Relaxed structures: F-43m ZnSe(110) on Pnma CaZrO3(010)

3 cells of ZnSe(110) on 2 of CaZrO3(010), with [001] along [001]; the film is strained by −1.3% and −3.7% in the plane and +1.7% along its normal. The learned potential PET-MAD placed the film on the substrate, for up to three pairs of terminations. DFT then relaxed up to 6 Å on each side of the interface, with the rest of the substrate held and the rest of the film rigid, and the same atoms of each slab alone.

The interface (20 Ca, 60 O, 30 Se, 30 Zn and 20 Zr atoms), relaxed in r2SCAN+rVV10:
160
Lattice="5.572 0 0 0 11.5311 0 0 0 51.84" pbc="T T F"
O 3.321 2.58 6.521
O 5.037 5.459 6.522
O 3.321 8.345 6.521
O 5.037 11.225 6.522
Ca 2.929 0.346 6.7
Ca 5.432 3.229 6.701
Ca 2.929 6.112 6.7
Ca 5.432 8.995 6.701
O 1.045 1.763 8.041
O 1.741 4.645 8.039
O 1.045 7.529 8.041
O 1.741 10.41 8.039
Zr 0.021 0.01 8.457
Zr 2.767 2.892 8.457
Zr 0.021 5.776 8.457
Zr 2.767 8.657 8.457
O 3.823 1.065 8.88
O 4.538 3.946 8.877
O 3.823 6.83 8.88
O 4.538 9.712 8.877
O 0.596 0.247 10.499
Ca 5.514 2.579 10.505
O 2.19 3.131 10.499
Ca 2.843 5.461 10.505
O 0.596 6.013 10.499
Ca 5.514 8.345 10.505
O 2.19 8.896 10.499
Ca 2.843 11.227 10.505
O 3.882 1.151 12.029
O 4.475 4.034 12.029
O 3.882 6.916 12.029
O 4.475 9.799 12.029
Zr 0 0 12.483
Zr 2.786 2.883 12.483
Zr 0 5.766 12.483
Zr 2.786 8.648 12.483
O 1.096 1.732 12.937
O 1.69 4.615 12.937
O 1.096 7.497 12.937
O 1.69 10.38 12.937
Ca 2.711 0.302 14.483
O 3.383 2.644 14.483
Ca 0.075 3.185 14.483
O 4.975 5.527 14.483
Ca 2.711 6.067 14.483
O 3.383 8.409 14.483
Ca 0.075 8.95 14.483
O 4.975 11.292 14.483
O 1.096 1.732 16.028
O 1.69 4.615 16.028
O 1.096 7.497 16.028
O 1.69 10.38 16.028
Zr 0 0 16.482
Zr 2.786 2.883 16.482
Zr 0 5.766 16.482
Zr 2.786 8.648 16.482
O 3.882 1.151 16.937
O 4.475 4.034 16.937
O 3.882 6.916 16.937
O 4.475 9.799 16.937
O 0.597 0.239 18.482
Ca 5.497 2.581 18.482
O 2.189 3.122 18.482
Ca 2.861 5.464 18.482
O 0.597 6.004 18.482
Ca 5.497 8.346 18.482
O 2.189 8.887 18.482
Ca 2.861 11.229 18.482
O 3.895 1.173 20.024
O 4.464 4.037 19.97
O 3.889 6.916 20.034
O 4.46 9.822 20.013
Zr 5.567 -0.001 20.462
Zr 2.81 2.894 20.494
Zr 0.008 5.739 20.463
Zr 2.771 8.63 20.456
O 1.704 4.606 20.921
O 1.073 7.504 20.854
O 1.659 10.382 20.882
O 1.137 1.711 20.958
O 4.953 5.404 22.44
O 3.375 8.537 22.444
Ca 0.078 8.94 22.419
Ca 2.65 0.268 22.462
Ca 2.715 6.01 22.536
O 4.919 11.344 22.516
O 3.437 2.683 22.578
Ca 0.179 3.095 22.566
O 1.166 7.376 23.707
O 1.535 10.2 23.803
O 1.56 4.445 23.947
O 1.329 1.513 23.991
Zr 5.526 5.869 24.333
Zr 2.768 8.633 24.368
Zr 0.02 11.514 24.426
Zr 2.857 2.953 24.546
O 3.838 6.916 24.524
O 4.397 9.73 24.992
O 4.182 1.33 25.182
O 4.345 4.252 25.181
Se 0.844 6.959 26.823
Zn 5.144 9.065 26.752
Se 1.077 10.94 26.95
Zn 5.077 1.361 26.993
Se 1.219 3.081 26.962
Zn 5.057 4.734 27.014
Zn 2.237 6.981 28.819
Se 3.731 8.893 28.796
Se 3.794 1.227 29.01
Se 3.729 5.068 28.959
Zn 2.342 10.844 29
Zn 2.321 3.119 29.07
Se 0.995 7.003 30.931
Zn 5.036 8.875 30.885
Zn 5.142 1.193 31.004
Se 0.944 3.155 31.022
Zn 5.1 5.105 30.965
Se 0.967 10.782 30.982
Se 3.764 1.214 32.993
Zn 2.318 3.135 32.993
Se 3.764 5.057 32.993
Zn 2.318 6.979 32.993
Se 3.764 8.901 32.993
Zn 2.318 10.823 32.993
Zn 5.104 1.214 35.022
Se 0.978 3.135 35.022
Zn 5.104 5.057 35.022
Se 0.978 6.979 35.022
Zn 5.104 8.901 35.022
Se 0.978 10.823 35.022
Se 3.764 1.214 37.051
Zn 2.318 3.135 37.051
Se 3.764 5.057 37.051
Zn 2.318 6.979 37.051
Se 3.764 8.901 37.051
Zn 2.318 10.823 37.051
Zn 5.104 1.214 39.08
Se 0.978 3.135 39.08
Zn 5.104 5.057 39.08
Se 0.978 6.979 39.08
Zn 5.104 8.901 39.08
Se 0.978 10.823 39.08
Se 3.786 1.218 41.13
Zn 2.333 3.141 41.075
Se 3.786 5.062 41.13
Zn 2.333 6.984 41.075
Se 3.786 8.906 41.13
Zn 2.333 10.828 41.075
Se 0.969 3.143 43.093
Se 0.969 6.987 43.093
Se 0.969 10.831 43.093
Zn 5.079 1.222 43.232
Zn 5.079 5.065 43.232
Zn 5.079 8.909 43.232
Zn 2.73 3.143 44.678
Zn 2.73 6.987 44.678
Zn 2.73 10.83 44.678
Se 3.901 1.221 45.348
Se 3.901 5.064 45.348
Se 3.901 8.908 45.348

The strained slab of F-43m ZnSe(110) alone (30 Se and 30 Zn atoms), relaxed in r2SCAN+rVV10:
60
Lattice="5.572 0 0 0 11.5311 0 0 0 32" pbc="T T F"
Se 1.13 3.135 6.687
Se 1.131 6.979 6.688
Se 1.131 10.823 6.687
Zn 5.531 1.214 7.358
Zn 5.532 5.058 7.358
Zn 5.532 8.902 7.357
Zn 2.308 3.137 8.805
Zn 2.308 6.979 8.805
Zn 2.309 10.823 8.806
Se 3.77 1.214 8.946
Se 3.771 5.058 8.945
Se 3.77 8.9 8.944
Se 1.015 3.132 10.908
Se 1.015 6.977 10.908
Se 1.015 10.82 10.908
Zn 5.134 1.211 10.962
Zn 5.134 5.054 10.962
Zn 5.133 8.899 10.961
Se 3.777 1.206 12.958
Zn 2.331 3.128 12.958
Se 3.777 5.05 12.958
Zn 2.331 6.971 12.958
Se 3.777 8.893 12.958
Zn 2.331 10.815 12.958
Zn 5.117 1.206 14.987
Se 0.991 3.128 14.987
Zn 5.117 5.05 14.987
Se 0.991 6.971 14.987
Zn 5.117 8.893 14.987
Se 0.991 10.815 14.987
Se 3.777 1.206 17.016
Zn 2.331 3.128 17.016
Se 3.777 5.05 17.016
Zn 2.331 6.971 17.016
Se 3.777 8.893 17.016
Zn 2.331 10.815 17.016
Zn 5.117 1.206 19.045
Se 0.991 3.128 19.045
Zn 5.117 5.05 19.045
Se 0.991 6.971 19.045
Zn 5.117 8.893 19.045
Se 0.991 10.815 19.045
Zn 2.345 3.133 21.04
Zn 2.345 6.977 21.04
Zn 2.345 10.82 21.04
Se 3.799 1.211 21.095
Se 3.799 5.054 21.095
Se 3.799 8.898 21.095
Se 0.982 3.136 23.058
Se 0.982 6.979 23.058
Se 0.982 10.823 23.058
Zn 5.092 1.214 23.197
Zn 5.092 5.058 23.197
Zn 5.092 8.902 23.197
Zn 2.743 3.136 24.643
Zn 2.743 6.979 24.643
Zn 2.743 10.823 24.643
Se 3.913 1.213 25.313
Se 3.913 5.057 25.313
Se 3.913 8.901 25.313

The interface (20 Ca, 60 O, 30 Se, 30 Zn and 20 Zr atoms), relaxed in r2SCAN+rVV10:
160
Lattice="5.572 0 0 0 11.5311 0 0 0 53.76" pbc="T T F"
O 3.847 1.101 7.421
O 4.512 3.982 7.419
O 3.847 6.866 7.421
O 4.512 9.748 7.419
Zr 5.446 0.007 7.844
Zr 2.91 2.891 7.844
Zr 5.446 5.772 7.844
Zr 2.91 8.656 7.844
O 1.19 1.575 8.2
O 1.596 4.459 8.2
O 1.19 7.341 8.2
O 1.596 10.224 8.2
Ca 2.647 0.253 9.639
Ca 0.138 3.136 9.64
Ca 2.647 6.018 9.639
Ca 0.138 8.901 9.64
O 3.409 2.646 9.756
O 4.949 5.529 9.756
O 3.409 8.411 9.756
O 4.949 11.294 9.756
O 1.104 1.714 11.28
O 1.682 4.597 11.279
O 1.104 7.48 11.28
O 1.682 10.362 11.279
Zr 2.782 2.864 11.763
Zr 0.004 5.747 11.765
Zr 2.782 8.63 11.763
Zr 0.004 11.513 11.765
O 3.882 1.151 12.208
O 4.475 4.034 12.208
O 3.882 6.916 12.208
O 4.475 9.799 12.208
O 0.597 0.239 13.753
Ca 5.497 2.581 13.753
O 2.189 3.122 13.753
Ca 2.861 5.464 13.753
O 0.597 6.004 13.753
Ca 5.497 8.346 13.753
O 2.189 8.887 13.753
Ca 2.861 11.229 13.753
O 3.882 1.151 15.299
O 4.475 4.034 15.299
O 3.882 6.916 15.299
O 4.475 9.799 15.299
Zr 0 0 15.753
Zr 2.786 2.883 15.753
Zr 0 5.766 15.753
Zr 2.786 8.648 15.753
O 1.096 1.732 16.207
O 1.69 4.615 16.207
O 1.096 7.497 16.207
O 1.69 10.38 16.207
Ca 2.711 0.302 17.753
O 3.383 2.644 17.753
Ca 0.075 3.185 17.753
O 4.975 5.527 17.753
Ca 2.711 6.067 17.753
O 3.383 8.409 17.753
Ca 0.075 8.95 17.753
O 4.975 11.292 17.753
O 1.096 1.732 19.298
O 1.69 4.615 19.298
O 1.096 7.497 19.298
O 1.69 10.38 19.298
Zr 0 0 19.752
Zr 2.786 2.883 19.752
Zr 0 5.766 19.752
Zr 2.786 8.648 19.752
O 3.882 1.151 20.206
O 4.475 4.034 20.206
O 3.882 6.916 20.206
O 4.475 9.799 20.206
O 0.6 0.198 21.748
Ca 5.508 2.568 21.699
O 2.16 3.152 21.702
Ca 2.846 5.473 21.732
Ca 5.511 8.363 21.741
Ca 2.85 11.215 21.714
O 0.581 6.033 21.78
O 2.204 8.882 21.758
O 3.889 1.118 23.214
O 4.53 3.998 23.269
O 3.833 6.832 23.341
O 4.513 9.766 23.37
Zr 5.545 0.015 23.738
Zr 2.796 2.904 23.732
Zr 5.57 5.782 23.782
Zr 2.792 8.656 23.843
O 1.132 1.68 24.106
O 1.688 4.62 24.198
O 1.071 7.486 24.294
O 1.653 10.364 24.295
Ca 5.49 3.108 25.352
O 3.401 2.555 25.569
Ca 2.84 6.11 25.606
Ca 5.56 9.051 25.614
Ca 2.719 0.432 25.651
O 3.498 8.313 25.659
O 4.939 5.305 25.819
O 4.945 11.5 25.811
Zn 5.39 0.642 27.627
Zn 5.343 4.899 27.719
Se 1.063 2.754 27.872
Se 1.3 6.712 28.004
Se 1.437 10.4 27.967
Zn 0.161 8.597 28.779
Se 4.038 0.879 29.785
Zn 2.473 2.749 29.825
Se 3.994 4.658 29.814
Zn 2.55 6.523 30.049
Zn 2.576 10.577 30.088
Se 3.904 8.545 30.184
Zn 5.263 0.911 31.919
Se 1.226 2.773 31.949
Zn 5.264 4.641 31.921
Se 1.17 6.567 32.028
Se 1.163 10.511 32.031
Zn 5.382 8.534 32.092
Se 3.978 0.852 34.021
Zn 2.532 2.774 34.021
Se 3.978 4.696 34.021
Zn 2.532 6.618 34.021
Se 3.978 8.539 34.021
Zn 2.532 10.461 34.021
Zn 5.318 0.852 36.05
Se 1.192 2.774 36.05
Zn 5.318 4.696 36.05
Se 1.192 6.618 36.05
Zn 5.318 8.539 36.05
Se 1.192 10.461 36.05
Se 3.978 0.852 38.079
Zn 2.532 2.774 38.079
Se 3.978 4.696 38.079
Zn 2.532 6.618 38.079
Se 3.978 8.539 38.079
Zn 2.532 10.461 38.079
Zn 5.318 0.852 40.108
Se 1.192 2.774 40.108
Zn 5.318 4.696 40.108
Se 1.192 6.618 40.108
Zn 5.318 8.539 40.108
Se 1.192 10.461 40.108
Zn 2.547 2.779 42.104
Zn 2.547 6.623 42.104
Zn 2.547 10.466 42.104
Se 4 0.857 42.158
Se 4 4.7 42.158
Se 4 8.544 42.158
Se 1.183 2.782 44.121
Se 1.183 6.625 44.121
Se 1.183 10.469 44.121
Zn 5.293 0.86 44.26
Zn 5.293 4.704 44.26
Zn 5.293 8.547 44.26
Zn 2.944 2.781 45.706
Zn 2.944 6.625 45.706
Zn 2.944 10.469 45.706
Se 4.115 0.859 46.376
Se 4.115 4.703 46.376
Se 4.115 8.547 46.376
